Relaxed structures from a DFT study of interstitial H at the basal ⟨a⟩ edge dislocation in Ru (P63/mmc)

They can include metastable forms and reference structures, such as a clean host or a free molecule. Learned potentials proposed many of the starting structures, and made any amorphous part.

The defect in the dipole's cell (HRu744), relaxed in PBEsol with the first 500 atoms held:
745
Lattice="41.8698 0 0 0.0729 25.5336 2.3305 0 0 9.3219" pbc="T T T"
Ru 9.901 5.577 0.554
Ru 4.471 1.298 0.74
Ru 15.733 1.311 0.733
Ru 7.262 1.406 0.698
Ru 10.095 1.443 0.69
Ru 12.938 1.419 0.696
Ru 4.173 5.471 0.749
Ru 16.022 5.474 0.738
Ru 7.103 5.578 0.681
Ru 13.245 5.621 0.669
Ru 21.319 1.009 0.784
Ru 40.768 1.008 0.784
Ru 1.676 1.15 0.764
Ru 18.534 1.159 0.763
Ru 26.981 4.971 0.786
Ru 35.134 4.976 0.785
Ru 24.264 5.072 0.781
Ru 37.849 5.077 0.781
Ru 21.541 5.201 0.775
Ru 40.57 5.202 0.775
Ru 1.43 5.335 0.768
Ru 18.815 5.339 0.767
Ru 8.628 3.496 1.405
Ru 11.547 3.532 1.365
Ru 0.19 3.17 1.537
Ru 20.036 3.173 1.536
Ru 2.963 3.311 1.514
Ru 17.249 3.324 1.504
Ru 5.788 3.47 1.456
Ru 14.428 3.473 1.461
Ru 31.063 7.032 1.546
Ru 25.691 7.139 1.548
Ru 28.376 7.061 1.546
Ru 33.751 7.065 1.547
Ru 36.436 7.144 1.549
Ru 23.187 11.537 1.545
Ru 38.963 11.541 1.546
Ru 22.799 3.031 1.552
Ru 39.3 3.033 1.553
Ru 23.013 7.254 1.551
Ru 39.115 7.257 1.551
Ru 20.35 7.39 1.56
Ru 41.782 7.389 1.557
Ru 2.553 7.53 1.575
Ru 17.712 7.539 1.58
Ru 5.15 7.698 1.622
Ru 15.136 7.723 1.636
Ru 20.576 11.691 1.563
Ru 41.578 11.687 1.561
Ru 2.316 11.837 1.58
Ru 17.971 11.848 1.583
Ru 4.92 11.984 1.602
Ru 15.368 11.998 1.605
Ru 7.533 12.089 1.621
Ru 10.146 12.115 1.636
Ru 12.755 12.094 1.623
Ru 20.738 16.004 1.55
Ru 41.43 16 1.55
Ru 2.19 16.139 1.56
Ru 18.112 16.15 1.561
Ru 4.835 16.262 1.568
Ru 7.493 16.35 1.574
Ru 15.468 16.273 1.569
Ru 10.153 16.38 1.577
Ru 12.812 16.356 1.575
Ru 7.663 7.888 1.708
Ru 12.62 7.874 1.74
Ru 10.159 7.818 1.769
Ru 11.422 5.6 2.842
Ru 8.68 5.588 2.918
Ru 8.665 1.425 3.028
Ru 11.523 1.447 3.008
Ru 14.332 1.374 3.049
Ru 5.598 5.536 3.048
Ru 0.287 1.079 3.105
Ru 19.927 1.083 3.104
Ru 3.072 1.224 3.084
Ru 17.135 1.235 3.081
Ru 5.876 1.366 3.051
Ru 28.34 4.937 3.118
Ru 33.775 4.941 3.117
Ru 25.622 5.018 3.114
Ru 36.492 5.023 3.114
Ru 22.904 5.135 3.109
Ru 39.209 5.138 3.109
Ru 0.062 5.268 3.103
Ru 20.179 5.269 3.102
Ru 2.804 5.402 3.094
Ru 17.424 5.408 3.087
Ru 14.637 5.551 3.055
Ru 28.409 9.181 3.082
Ru 31.069 9.156 3.08
Ru 33.728 9.185 3.083
Ru 25.753 9.265 3.088
Ru 36.386 9.271 3.089
Ru 23.11 9.389 3.096
Ru 39.031 9.393 3.096
Ru 20.483 9.535 3.108
Ru 41.662 9.532 3.106
Ru 2.405 9.682 3.123
Ru 17.877 9.694 3.126
Ru 20.646 13.848 3.094
Ru 41.514 13.845 3.095
Ru 2.259 13.991 3.11
Ru 18.035 14.002 3.112
Ru 4.883 14.128 3.126
Ru 15.413 14.139 3.127
Ru 7.516 14.218 3.138
Ru 12.781 14.225 3.141
Ru 10.149 14.255 3.145
Ru 2.106 18.274 3.105
Ru 18.208 18.285 3.106
Ru 4.784 18.389 3.108
Ru 15.529 18.399 3.109
Ru 7.47 18.469 3.11
Ru 10.157 18.503 3.111
Ru 12.845 18.476 3.11
Ru 1.918 22.499 3.104
Ru 18.419 22.509 3.104
Ru 4.67 22.621 3.091
Ru 15.664 22.633 3.09
Ru 7.418 22.709 3.08
Ru 10.166 22.745 3.076
Ru 12.916 22.717 3.08
Ru 4.992 9.849 3.151
Ru 15.295 9.866 3.158
Ru 7.577 9.971 3.202
Ru 10.145 9.992 3.228
Ru 12.716 9.982 3.209
Ru 10.095 3.496 3.707
Ru 12.965 3.523 3.729
Ru 4.374 3.387 3.818
Ru 15.847 3.402 3.819
Ru 7.219 3.535 3.766
Ru 6.004 24.78 3.836
Ru 14.339 24.794 3.835
Ru 8.776 24.852 3.818
Ru 11.563 24.857 3.816
Ru 24.178 2.965 3.89
Ru 37.924 2.969 3.89
Ru 21.42 3.101 3.875
Ru 40.679 3.101 3.876
Ru 1.574 3.241 3.858
Ru 18.645 3.248 3.851
Ru 29.719 7.038 3.877
Ru 32.407 7.041 3.877
Ru 27.032 7.095 3.877
Ru 35.094 7.098 3.878
Ru 24.351 7.192 3.88
Ru 37.776 7.198 3.88
Ru 21.679 7.32 3.885
Ru 40.451 7.322 3.884
Ru 1.236 7.458 3.894
Ru 19.028 7.463 3.896
Ru 3.858 7.61 3.922
Ru 16.419 7.627 3.931
Ru 24.496 11.463 3.868
Ru 37.652 11.47 3.869
Ru 21.881 11.614 3.884
Ru 40.271 11.614 3.884
Ru 1.012 11.762 3.901
Ru 19.273 11.769 3.903
Ru 3.618 11.914 3.922
Ru 16.671 11.926 3.925
Ru 6.225 12.043 3.942
Ru 14.065 12.057 3.946
Ru 0.873 16.07 3.886
Ru 19.427 16.079 3.886
Ru 3.511 16.205 3.895
Ru 16.792 16.215 3.895
Ru 6.163 16.311 3.901
Ru 14.141 16.321 3.902
Ru 8.823 16.374 3.906
Ru 11.482 16.376 3.906
Ru 0.649 20.329 3.881
Ru 19.677 20.339 3.882
Ru 3.369 20.455 3.876
Ru 16.955 20.466 3.876
Ru 6.086 20.557 3.871
Ru 8.803 20.618 3.868
Ru 11.521 20.618 3.868
Ru 14.239 20.567 3.871
Ru 0.451 24.524 3.873
Ru 19.899 24.53 3.872
Ru 3.228 24.663 3.855
Ru 17.116 24.674 3.852
Ru 6.408 7.809 3.983
Ru 13.884 7.835 4.021
Ru 8.841 12.116 3.961
Ru 11.449 12.112 3.962
Ru 8.9 7.882 4.086
Ru 11.399 7.853 4.086
Ru 10.269 5.571 5.209
Ru 13.051 5.58 5.301
Ru 21.319 1.009 5.445
Ru 40.768 1.008 5.445
Ru 1.677 1.151 5.426
Ru 18.533 1.158 5.423
Ru 4.471 1.296 5.399
Ru 15.732 1.314 5.398
Ru 7.263 1.408 5.362
Ru 10.099 1.441 5.35
Ru 12.938 1.415 5.354
Ru 26.981 4.971 5.446
Ru 35.133 4.976 5.447
Ru 24.264 5.072 5.442
Ru 37.85 5.078 5.442
Ru 21.542 5.2 5.436
Ru 40.57 5.203 5.437
Ru 1.424 5.335 5.429
Ru 18.805 5.34 5.428
Ru 4.2 5.466 5.408
Ru 16.055 5.485 5.403
Ru 6.974 5.611 5.356
Ru 27.08 9.217 5.416
Ru 29.738 9.161 5.411
Ru 32.398 9.161 5.412
Ru 35.058 9.222 5.416
Ru 24.429 9.324 5.422
Ru 37.711 9.328 5.423
Ru 21.794 9.461 5.431
Ru 40.349 9.462 5.431
Ru 1.101 9.605 5.444
Ru 19.177 9.613 5.447
Ru 21.949 13.77 5.415
Ru 40.21 13.77 5.416
Ru 0.951 13.918 5.433
Ru 19.341 13.926 5.434
Ru 3.57 14.062 5.449
Ru 0.77 18.21 5.434
Ru 19.542 18.219 5.433
Ru 3.444 18.335 5.437
Ru 16.87 18.346 5.438
Ru 6.126 18.435 5.439
Ru 14.188 18.442 5.44
Ru 8.813 18.493 5.441
Ru 11.502 18.498 5.441
Ru 0.54 22.431 5.442
Ru 19.799 22.439 5.442
Ru 3.295 22.563 5.428
Ru 17.041 22.574 5.428
Ru 6.044 22.671 5.416
Ru 8.793 22.734 5.408
Ru 11.54 22.739 5.406
Ru 14.29 22.681 5.415
Ru 3.703 9.761 5.466
Ru 16.585 9.782 5.469
Ru 6.28 9.925 5.505
Ru 14.003 9.938 5.516
Ru 16.725 14.076 5.45
Ru 6.198 14.183 5.463
Ru 8.833 14.246 5.474
Ru 14.098 14.19 5.466
Ru 11.465 14.251 5.474
Ru 8.864 9.995 5.552
Ru 11.425 9.997 5.553
Ru 8.654 3.524 6.037
Ru 5.778 3.46 6.131
Ru 11.563 3.492 6.06
Ru 14.411 3.491 6.104
Ru 10.173 24.868 6.145
Ru 22.8 3.03 6.213
Ru 39.301 3.033 6.214
Ru 0.189 3.17 6.199
Ru 20.034 3.174 6.195
Ru 2.968 3.313 6.171
Ru 17.253 3.323 6.17
Ru 31.063 7.032 6.207
Ru 25.691 7.139 6.209
Ru 28.375 7.061 6.207
Ru 33.75 7.065 6.208
Ru 36.436 7.144 6.209
Ru 23.013 7.254 6.212
Ru 39.115 7.258 6.212
Ru 20.35 7.39 6.219
Ru 41.782 7.389 6.219
Ru 2.556 7.528 6.234
Ru 17.717 7.541 6.242
Ru 23.187 11.538 6.206
Ru 38.963 11.541 6.207
Ru 20.576 11.691 6.224
Ru 41.578 11.687 6.222
Ru 2.316 11.837 6.241
Ru 17.971 11.849 6.244
Ru 20.739 16.005 6.21
Ru 41.43 15.999 6.211
Ru 2.19 16.139 6.221
Ru 18.112 16.15 6.222
Ru 4.835 16.262 6.229
Ru 7.493 16.349 6.235
Ru 15.468 16.273 6.23
Ru 10.152 16.38 6.238
Ru 12.812 16.356 6.235
Ru 2.01 20.394 6.209
Ru 18.316 20.404 6.209
Ru 4.727 20.509 6.204
Ru 15.597 20.52 6.204
Ru 7.445 20.594 6.2
Ru 10.162 20.626 6.198
Ru 12.879 20.6 6.2
Ru 21.291 24.456 6.213
Ru 40.931 24.453 6.213
Ru 1.84 24.595 6.194
Ru 18.507 24.604 6.193
Ru 4.617 24.726 6.174
Ru 15.727 24.736 6.174
Ru 7.388 24.823 6.159
Ru 12.949 24.831 6.153
Ru 5.148 7.696 6.282
Ru 15.139 7.734 6.302
Ru 4.92 11.984 6.263
Ru 15.369 11.998 6.266
Ru 7.533 12.088 6.28
Ru 10.145 12.115 6.297
Ru 12.755 12.094 6.286
Ru 10.139 7.82 6.431
Ru 7.669 7.877 6.381
Ru 12.633 7.89 6.387
Ru 8.727 5.606 7.514
Ru 11.46 5.591 7.553
Ru 3.073 1.223 7.745
Ru 17.135 1.237 7.741
Ru 5.872 1.363 7.715
Ru 8.673 1.441 7.674
Ru 11.529 1.432 7.689
Ru 14.325 1.382 7.705
Ru 5.578 5.539 7.727
Ru 14.614 5.551 7.693
Ru 28.409 9.181 7.743
Ru 31.068 9.156 7.74
Ru 33.728 9.184 7.744
Ru 25.753 9.266 7.749
Ru 7.418 22.709 7.742
Ru 10.167 22.744 7.737
Ru 12.915 22.716 7.74
Ru 0.286 1.079 7.766
Ru 19.926 1.083 7.765
Ru 28.34 4.937 7.779
Ru 33.775 4.941 7.779
Ru 25.622 5.018 7.775
Ru 36.492 5.023 7.775
Ru 22.904 5.135 7.77
Ru 39.209 5.138 7.77
Ru 0.06 5.268 7.764
Ru 20.178 5.269 7.763
Ru 2.807 5.401 7.752
Ru 17.427 5.41 7.752
Ru 36.386 9.271 7.75
Ru 23.109 9.389 7.757
Ru 39.031 9.393 7.757
Ru 20.483 9.535 7.768
Ru 41.662 9.532 7.768
Ru 2.405 9.682 7.783
Ru 17.878 9.694 7.788
Ru 4.992 9.846 7.812
Ru 15.296 9.871 7.82
Ru 20.646 13.849 7.755
Ru 41.515 13.844 7.756
Ru 2.259 13.991 7.771
Ru 18.035 14.002 7.772
Ru 4.883 14.127 7.786
Ru 15.413 14.14 7.789
Ru 7.516 14.219 7.8
Ru 12.781 14.225 7.801
Ru 10.149 14.255 7.806
Ru 2.105 18.275 7.767
Ru 18.207 18.285 7.767
Ru 4.785 18.389 7.769
Ru 15.53 18.399 7.77
Ru 7.469 18.47 7.771
Ru 10.158 18.503 7.772
Ru 12.845 18.476 7.771
Ru 1.919 22.499 7.765
Ru 18.419 22.508 7.765
Ru 4.671 22.622 7.751
Ru 15.664 22.633 7.752
Ru 7.572 9.978 7.861
Ru 10.147 9.992 7.889
Ru 12.711 9.979 7.872
Ru 7.233 3.523 8.403
Ru 10.09 3.501 8.373
Ru 12.978 3.547 8.415
Ru 21.419 3.101 8.536
Ru 40.678 3.101 8.538
Ru 1.576 3.241 8.517
Ru 18.647 3.249 8.515
Ru 4.365 3.387 8.488
Ru 15.836 3.402 8.469
Ru 29.719 7.039 8.538
Ru 32.407 7.04 8.538
Ru 27.032 7.094 8.539
Ru 35.094 7.1 8.539
Ru 24.351 7.193 8.541
Ru 37.776 7.197 8.541
Ru 21.679 7.32 8.545
Ru 40.451 7.322 8.545
Ru 24.496 11.464 8.529
Ru 37.652 11.469 8.53
Ru 21.881 11.613 8.545
Ru 40.271 11.614 8.545
Ru 0.873 16.071 8.547
Ru 19.428 16.078 8.547
Ru 0.649 20.33 8.542
Ru 19.678 20.338 8.543
Ru 3.37 20.455 8.537
Ru 16.956 20.466 8.537
Ru 6.086 20.557 8.532
Ru 8.803 20.615 8.529
Ru 11.521 20.622 8.529
Ru 14.238 20.566 8.532
Ru 0.45 24.524 8.534
Ru 19.899 24.531 8.533
Ru 3.229 24.663 8.515
Ru 17.116 24.675 8.513
Ru 6.003 24.781 8.498
Ru 8.778 24.85 8.479
Ru 14.338 24.793 8.495
Ru 11.565 24.858 8.479
Ru 24.178 2.964 8.551
Ru 37.923 2.969 8.551
Ru 1.237 7.458 8.554
Ru 19.03 7.463 8.559
Ru 3.858 7.607 8.583
Ru 16.42 7.631 8.595
Ru 1.012 11.762 8.562
Ru 19.273 11.769 8.564
Ru 3.618 11.912 8.583
Ru 16.671 11.928 8.587
Ru 6.224 12.047 8.604
Ru 8.841 12.112 8.62
Ru 11.449 12.118 8.625
Ru 14.064 12.053 8.607
Ru 3.511 16.204 8.556
Ru 16.792 16.216 8.557
Ru 6.163 16.312 8.562
Ru 14.141 16.32 8.564
Ru 8.823 16.373 8.567
Ru 11.483 16.377 8.567
Ru 6.411 7.811 8.66
Ru 13.888 7.837 8.66
Ru 8.905 7.877 8.739
Ru 11.405 7.865 8.753
Ru 27.08 9.218 10.076
Ru 29.738 9.159 10.072
Ru 32.398 9.162 10.073
Ru 35.058 9.221 10.077
Ru 24.429 9.323 10.083
Ru 37.71 9.328 10.084
Ru 21.794 9.461 10.093
Ru 40.349 9.461 10.092
Ru 1.102 9.605 10.105
Ru 19.177 9.613 10.107
Ru 3.701 9.763 10.126
Ru 16.581 9.779 10.133
Ru 21.949 13.771 10.076
Ru 40.21 13.77 10.077
Ru 0.951 13.918 10.094
Ru 19.341 13.926 10.095
Ru 3.57 14.063 10.11
Ru 16.725 14.075 10.112
Ru 6.198 14.181 10.124
Ru 8.833 14.248 10.134
Ru 11.465 14.249 10.136
Ru 14.098 14.192 10.126
Ru 0.77 18.21 10.094
Ru 19.542 18.219 10.095
Ru 3.444 18.335 10.098
Ru 16.87 18.346 10.099
Ru 6.126 18.434 10.101
Ru 14.188 18.444 10.101
Ru 8.813 18.495 10.102
Ru 11.502 18.497 10.102
Ru 0.54 22.431 10.102
Ru 19.8 22.439 10.104
Ru 3.295 22.563 10.089
Ru 17.041 22.575 10.089
Ru 6.044 22.671 10.077
Ru 8.793 22.735 10.068
Ru 11.541 22.739 10.069
Ru 14.289 22.68 10.076
Ru 6.283 9.923 10.167
Ru 14.004 9.938 10.177
Ru 8.863 10.001 10.21
Ru 11.424 9.991 10.218
Ru 4.617 24.724 10.837
Ru 15.725 24.739 10.833
Ru 7.392 24.823 10.816
Ru 12.953 24.833 10.817
Ru 10.167 24.869 10.807
Ru 2.01 20.394 10.87
Ru 18.316 20.404 10.87
Ru 4.728 20.509 10.865
Ru 15.597 20.52 10.865
Ru 7.445 20.593 10.861
Ru 10.162 20.626 10.859
Ru 12.88 20.6 10.861
Ru 21.292 24.456 10.874
Ru 40.932 24.453 10.874
Ru 1.84 24.595 10.855
Ru 18.506 24.604 10.854
Ru 26.883 0.743 0.82
Ru 29.654 0.663 0.827
Ru 32.441 0.67 0.826
Ru 35.213 0.751 0.816
Ru 24.101 0.868 0.801
Ru 37.992 0.873 0.8
Ru 29.699 4.911 0.786
Ru 32.416 4.916 0.787
Ru 31.074 15.522 1.447
Ru 28.438 11.306 1.52
Ru 31.072 11.275 1.515
Ru 33.707 11.309 1.521
Ru 25.808 11.399 1.531
Ru 36.339 11.407 1.532
Ru 28.508 15.552 1.463
Ru 33.651 15.552 1.472
Ru 25.931 15.678 1.507
Ru 36.224 15.697 1.511
Ru 23.345 15.847 1.536
Ru 38.816 15.851 1.538
Ru 28.307 2.817 1.574
Ru 31.051 2.783 1.574
Ru 33.798 2.822 1.571
Ru 25.555 2.906 1.564
Ru 36.547 2.912 1.564
Ru 31.085 17.662 2.912
Ru 28.464 13.437 3.042
Ru 31.077 13.399 3.03
Ru 33.691 13.442 3.044
Ru 28.589 17.626 2.981
Ru 33.559 17.643 2.99
Ru 26.087 17.814 3.029
Ru 36.075 17.842 3.042
Ru 33.83 0.705 3.148
Ru 25.491 0.803 3.138
Ru 36.603 0.809 3.138
Ru 22.71 0.938 3.123
Ru 39.381 0.94 3.122
Ru 31.057 4.904 3.117
Ru 25.851 13.538 3.055
Ru 36.303 13.547 3.057
Ru 23.25 13.692 3.077
Ru 38.905 13.696 3.079
Ru 23.501 17.999 3.081
Ru 38.67 18.005 3.087
Ru 20.87 18.148 3.101
Ru 41.31 18.141 3.1
Ru 23.952 22.22 3.14
Ru 38.265 22.223 3.138
Ru 21.18 22.367 3.121
Ru 41.034 22.363 3.118
Ru 28.273 0.698 3.156
Ru 31.046 0.656 3.158
Ru 32.592 21.946 3.244
Ru 29.635 21.995 3.222
Ru 26.793 22.058 3.21
Ru 35.456 22.086 3.179
Ru 29.755 11.281 3.848
Ru 32.39 11.285 3.849
Ru 29.799 15.525 3.781
Ru 32.358 15.528 3.783
Ru 27.214 15.589 3.819
Ru 34.945 15.602 3.826
Ru 29.68 2.791 3.907
Ru 32.425 2.795 3.904
Ru 26.931 2.855 3.899
Ru 35.173 2.862 3.898
Ru 27.122 11.346 3.856
Ru 35.024 11.35 3.858
Ru 24.637 15.762 3.855
Ru 37.519 15.775 3.856
Ru 22.045 15.926 3.875
Ru 40.12 15.926 3.876
Ru 25.139 20.057 3.907
Ru 37.042 20.069 3.902
Ru 22.406 20.201 3.891
Ru 39.803 20.198 3.889
Ru 31.122 24.074 3.938
Ru 33.945 24.107 3.941
Ru 25.479 24.229 3.913
Ru 36.755 24.243 3.911
Ru 22.682 24.384 3.892
Ru 39.545 24.384 3.89
Ru 28.129 19.949 4.035
Ru 34.276 19.924 3.973
Ru 28.291 24.102 3.953
Ru 30.919 19.919 4.093
Ru 29.827 17.647 5.265
Ru 32.319 17.632 5.259
Ru 27.339 17.7 5.312
Ru 34.813 17.728 5.343
Ru 29.699 4.914 5.448
Ru 32.415 4.913 5.448
Ru 29.77 13.416 5.366
Ru 32.383 13.414 5.366
Ru 27.155 13.478 5.381
Ru 34.998 13.49 5.383
Ru 24.55 13.614 5.397
Ru 37.604 13.62 5.399
Ru 24.802 17.919 5.398
Ru 37.366 17.927 5.402
Ru 22.193 18.077 5.425
Ru 39.986 18.075 5.426
Ru 26.879 0.744 5.474
Ru 29.663 0.669 5.492
Ru 32.437 0.673 5.488
Ru 35.217 0.756 5.472
Ru 24.101 0.867 5.463
Ru 37.993 0.873 5.46
Ru 34.023 21.995 5.539
Ru 25.352 22.143 5.487
Ru 36.865 22.154 5.486
Ru 22.567 22.293 5.464
Ru 39.651 22.292 5.457
Ru 28.243 22.005 5.584
Ru 31.126 22.028 5.564
Ru 28.503 15.546 6.127
Ru 31.077 15.524 6.106
Ru 33.647 15.559 6.133
Ru 28.305 2.816 6.233
Ru 31.053 2.784 6.238
Ru 33.799 2.822 6.234
Ru 25.556 2.906 6.225
Ru 36.549 2.913 6.224
Ru 28.439 11.308 6.181
Ru 31.072 11.276 6.177
Ru 33.707 11.313 6.183
Ru 25.807 11.399 6.193
Ru 36.34 11.405 6.194
Ru 25.924 15.673 6.174
Ru 36.232 15.686 6.177
Ru 23.345 15.847 6.197
Ru 38.817 15.852 6.198
Ru 23.783 20.133 6.229
Ru 38.423 20.132 6.222
Ru 21.034 20.27 6.216
Ru 41.164 20.263 6.216
Ru 24.078 24.309 6.233
Ru 38.153 24.314 6.23
Ru 26.52 19.977 6.254
Ru 32.538 19.956 6.34
Ru 35.683 19.99 6.261
Ru 29.702 24.074 6.298
Ru 32.55 24.098 6.271
Ru 26.881 24.163 6.256
Ru 35.353 24.171 6.252
Ru 29.808 19.935 6.435
Ru 28.602 17.662 7.589
Ru 31.057 17.669 7.584
Ru 33.553 17.655 7.617
Ru 28.462 13.437 7.704
Ru 31.075 13.413 7.694
Ru 33.691 13.439 7.704
Ru 25.853 13.544 7.72
Ru 36.3 13.553 7.722
Ru 23.251 13.691 7.737
Ru 38.905 13.695 7.739
Ru 26.086 17.826 7.708
Ru 36.07 17.843 7.717
Ru 23.507 18.001 7.745
Ru 38.668 18.002 7.747
Ru 28.266 0.697 7.814
Ru 31.052 0.657 7.823
Ru 33.826 0.706 7.815
Ru 25.491 0.802 7.802
Ru 36.605 0.812 7.797
Ru 22.709 0.938 7.784
Ru 39.381 0.94 7.783
Ru 31.057 4.909 7.779
Ru 20.87 18.148 7.76
Ru 41.31 18.142 7.761
Ru 26.762 22.07 7.833
Ru 35.458 22.074 7.836
Ru 23.96 22.22 7.81
Ru 38.264 22.226 7.799
Ru 21.177 22.367 7.78
Ru 41.033 22.362 7.779
Ru 29.677 21.986 7.941
Ru 32.597 22.032 7.889
Ru 29.79 15.533 8.439
Ru 32.362 15.529 8.446
Ru 27.122 11.346 8.517
Ru 29.756 11.284 8.507
Ru 32.389 11.285 8.508
Ru 35.024 11.353 8.518
Ru 27.218 15.61 8.483
Ru 34.934 15.623 8.489
Ru 24.641 15.765 8.516
Ru 37.519 15.773 8.52
Ru 22.045 15.927 8.535
Ru 40.119 15.926 8.536
Ru 39.797 20.197 8.548
Ru 29.679 2.79 8.565
Ru 32.425 2.793 8.566
Ru 26.932 2.855 8.561
Ru 35.173 2.861 8.56
Ru 27.932 19.925 8.619
Ru 34.16 19.972 8.601
Ru 25.174 20.068 8.58
Ru 37.063 20.067 8.568
Ru 22.396 20.2 8.551
Ru 28.279 24.118 8.598
Ru 31.125 24.063 8.627
Ru 33.962 24.135 8.595
Ru 25.479 24.237 8.576
Ru 36.756 24.245 8.568
Ru 22.68 24.383 8.552
Ru 39.546 24.385 8.551
Ru 31.335 19.928 8.684
Ru 29.852 17.646 9.904
Ru 32.285 17.642 9.919
Ru 29.771 13.411 10.025
Ru 32.382 13.417 10.029
Ru 27.157 13.483 10.041
Ru 34.998 13.487 10.041
Ru 27.35 17.73 10.01
Ru 34.797 17.758 10.003
Ru 24.552 13.614 10.058
Ru 37.602 13.624 10.061
Ru 24.808 17.918 10.054
Ru 37.36 17.932 10.062
Ru 22.191 18.076 10.083
Ru 39.984 18.073 10.086
Ru 36.873 22.155 10.144
Ru 22.56 22.295 10.12
Ru 39.652 22.295 10.118
Ru 28.172 22.018 10.187
Ru 34.049 22.044 10.194
Ru 25.36 22.148 10.162
Ru 31.137 21.984 10.271
H 31.108 20.127 10.558
Ru 26.574 20.005 10.932
Ru 35.656 20.013 10.902
Ru 23.762 20.13 10.888
Ru 38.44 20.132 10.887
Ru 21.035 20.269 10.878
Ru 41.163 20.263 10.876
Ru 29.688 24.08 10.935
Ru 26.88 24.164 10.926
Ru 35.36 24.182 10.915
Ru 24.075 24.308 10.893
Ru 38.154 24.315 10.89
Ru 32.94 19.861 11.028
Ru 32.549 24.07 10.952
Ru 29.304 19.878 11.051
